Relaxed structures: R-3m LiRhO2(10-14) on P-4m2 InGaAs2(001) [zincblende (100)]

2 cells of LiRhO2(10-14) on 2 of InGaAs2(001), with [1-210] along [110]; the film is strained by +0.2% and −3.8% in the plane and +2.2% along its normal. The learned potential PET-MAD placed the film on the substrate, for up to three pairs of terminations. DFT then relaxed up to 6 Å on each side of the interface, with the rest of the substrate held and the rest of the film rigid, and the same atoms of each slab alone.

The strained slab of R-3m LiRhO2(10-14) alone (18 Li, 36 O and 18 Rh atoms), relaxed in r2SCAN+rVV10:
72
Lattice="4.1287 4.1287 0 -4.1287 4.1287 0 0 0 30.24" pbc="T T F"
Rh -2.077 3.946 6.521
O -0.081 4.014 6.524
Rh -0.013 6.01 6.521
O 1.983 6.078 6.524
Li -0.088 1.96 6.554
Li 1.977 4.025 6.554
O -2.104 6.036 6.631
O -0.039 8.101 6.631
O -2.208 4.077 8.492
O -0.144 6.141 8.492
Li -0.08 4.013 8.576
Li 1.984 6.077 8.577
Rh 1.955 1.978 8.665
Rh 4.02 4.042 8.665
O -0.082 1.951 8.791
O 1.982 4.015 8.791
Rh -0.206 2.075 10.833
O 1.843 2.091 10.756
Rh 1.859 4.139 10.833
O 3.907 4.155 10.755
O -0.192 4.125 10.922
Li -2.292 4.16 10.916
Li -0.228 6.226 10.919
O 1.872 6.19 10.922
O -0.316 2.185 12.891
O 1.749 4.249 12.891
Li 1.77 2.166 12.979
Rh -0.295 4.229 12.977
Li 3.834 4.23 12.979
Rh 1.769 6.293 12.977
O -2.342 4.212 13.063
O -0.277 6.276 13.063
O -0.402 4.336 15.037
O 1.662 6.401 15.037
Li -0.381 2.252 15.126
Rh -2.446 4.315 15.124
Li 1.683 4.317 15.126
Rh -0.382 6.38 15.124
O 1.7 2.234 15.21
O 3.765 4.299 15.21
O -2.554 4.423 17.184
O -0.489 6.488 17.184
Rh 1.595 2.338 17.27
Li -0.468 4.404 17.272
Rh 3.66 4.402 17.27
Li 1.596 6.468 17.272
O -0.451 2.321 17.357
O 1.613 4.386 17.357
O 1.492 2.44 19.33
Li -2.61 4.474 19.336
O 3.557 4.505 19.33
Li -0.545 6.538 19.336
Rh -0.557 2.425 19.408
Rh 1.508 4.489 19.408
O -0.542 4.476 19.463
O 1.522 6.54 19.463
O -0.682 2.549 21.449
O 1.382 4.613 21.449
Rh -0.656 4.586 21.555
Rh 1.408 6.651 21.555
Li 1.374 2.553 21.66
O -2.686 4.553 21.723
Li 3.438 4.617 21.66
O -0.622 6.617 21.723
O -0.721 4.646 23.608
O 1.344 6.71 23.608
Li -0.653 2.53 23.689
O 1.382 2.545 23.673
Li 1.411 4.594 23.689
O 3.446 4.609 23.673
Rh -2.798 4.66 23.7
Rh -0.733 6.724 23.7

The interface (16 As, 8 Ga, 8 In, 18 Li, 36 O and 18 Rh atoms), relaxed in r2SCAN+rVV10:
104
Lattice="4.1287 4.1287 0 -4.1287 4.1287 0 0 0 53.76" pbc="T T F"
In 0 0.005 6.524
As 0.001 2.473 6.774
As 0.002 5.793 6.775
Ga -2.065 2.064 8.225
Ga 2.063 2.063 8.225
As -2.076 4.127 9.622
As 2.077 4.128 9.621
In 0 0 11.219
In 0 4.129 11.219
As 0 2.064 12.821
As 0 6.193 12.821
Ga -2.064 2.064 14.184
Ga 2.064 2.064 14.184
As -2.064 4.129 15.547
As 2.064 4.129 15.547
In 0 0 17.148
In 0 4.129 17.148
As 0 2.064 18.75
As 0 6.193 18.75
Ga -2.064 2.064 20.113
Ga 2.064 2.064 20.113
As -2.064 4.129 21.476
As 2.064 4.129 21.476
In 0 0 23.077
In 0 4.129 23.077
As -0.051 2.097 24.684
As 0.064 6.149 24.686
Ga -2.059 6.176 25.94
Ga 2.082 6.169 26.203
As -2.442 4.266 27.449
As 2.506 3.926 27.463
In 0.037 4.147 28.183
Rh -2.955 5.014 29.827
Rh -0.995 7.228 29.835
O 1.055 3.023 30.008
O -0.903 5.128 29.952
O -0.909 0.976 30.097
O 1.025 7.177 30.071
Li -1.195 2.96 30.338
Li 1.101 5.325 30.375
O 1.046 1.056 31.953
O -1.034 7.192 31.964
Rh -0.975 0.982 32.126
Rh 1.059 3.067 32.088
Li -1.026 5.167 32.086
Li 0.991 7.255 32.154
O -0.987 3.035 32.253
O 1.099 5.114 32.263
O 0.988 3.145 34.168
O 3.046 5.208 34.208
Li 0.987 1.091 34.319
Rh -1.066 3.131 34.291
Li 3.036 3.145 34.331
Rh 0.998 5.195 34.294
O -3.114 3.115 34.381
O -1.052 5.179 34.381
O -1.175 3.239 36.349
O 0.89 5.303 36.349
Li -1.153 1.155 36.437
Li 0.911 3.219 36.437
Rh -1.154 5.282 36.435
Rh 0.91 7.346 36.435
O 0.928 1.137 36.521
O 2.992 3.201 36.521
O -3.326 3.325 38.495
O -1.262 5.39 38.495
Rh 0.823 1.24 38.582
Li -1.24 3.306 38.584
Rh 2.887 3.305 38.582
Li 0.824 5.37 38.584
O -1.223 1.224 38.668
O 0.841 3.288 38.668
O 0.716 1.348 40.642
O 2.78 3.412 40.642
Li -3.392 3.393 40.73
Rh 0.736 3.391 40.729
Li -1.327 5.457 40.73
Rh 2.801 5.456 40.729
O -1.31 3.375 40.815
O 0.754 5.439 40.815
Li 0.66 1.399 42.794
O 0.633 3.494 42.788
Li 2.724 3.463 42.794
O 2.697 5.558 42.788
O -3.465 3.465 42.921
Rh -1.416 3.479 42.866
O -1.401 5.529 42.921
Rh 0.649 5.543 42.866
O -1.542 3.602 44.907
O 0.523 5.667 44.907
Rh -1.515 5.64 45.013
Rh 0.549 7.704 45.013
Li 0.515 3.606 45.118
Li 2.579 5.671 45.118
O 0.583 1.478 45.181
O 2.648 3.542 45.181
Li -1.512 3.583 47.147
O 0.523 3.599 47.131
Li 0.552 5.648 47.147
O -1.58 5.699 47.066
O 2.587 5.663 47.131
O 0.485 7.764 47.066
Rh 0.472 1.584 47.158
Rh 2.536 3.649 47.158
